Relaxed crystal structures

PaScRu2 (Fm-3m), relaxed in r2SCAN:
{"group": "Fm-3m", "cell": {"a": 6.646}, "sites": [["Pa", "4a", 0, 0, 0], ["Sc", "4b", 0.5, 0.5, 0.5], ["Ru", "8c", 0.25, 0.25, 0.25]]}

Sc2NiIr (Fm-3m), relaxed in r2SCAN:
{"group": "Fm-3m", "cell": {"a": 6.371}, "sites": [["Ni", "4a", 0, 0, 0], ["Ir", "4b", 0.5, 0.5, 0.5], ["Sc", "8c", 0.25, 0.25, 0.25]]}

ScNi2Si (Fm-3m), relaxed in r2SCAN:
{"group": "Fm-3m", "cell": {"a": 5.886}, "sites": [["Si", "4a", 0, 0, 0], ["Sc", "4b", 0.5, 0.5, 0.5], ["Ni", "8c", 0.25, 0.25, 0.25]]}

Sc2NiRh (Fm-3m), relaxed in r2SCAN:
{"group": "Fm-3m", "cell": {"a": 6.369}, "sites": [["Ni", "4a", 0, 0, 0], ["Rh", "4b", 0.5, 0.5, 0.5], ["Sc", "8c", 0.25, 0.25, 0.25]]}
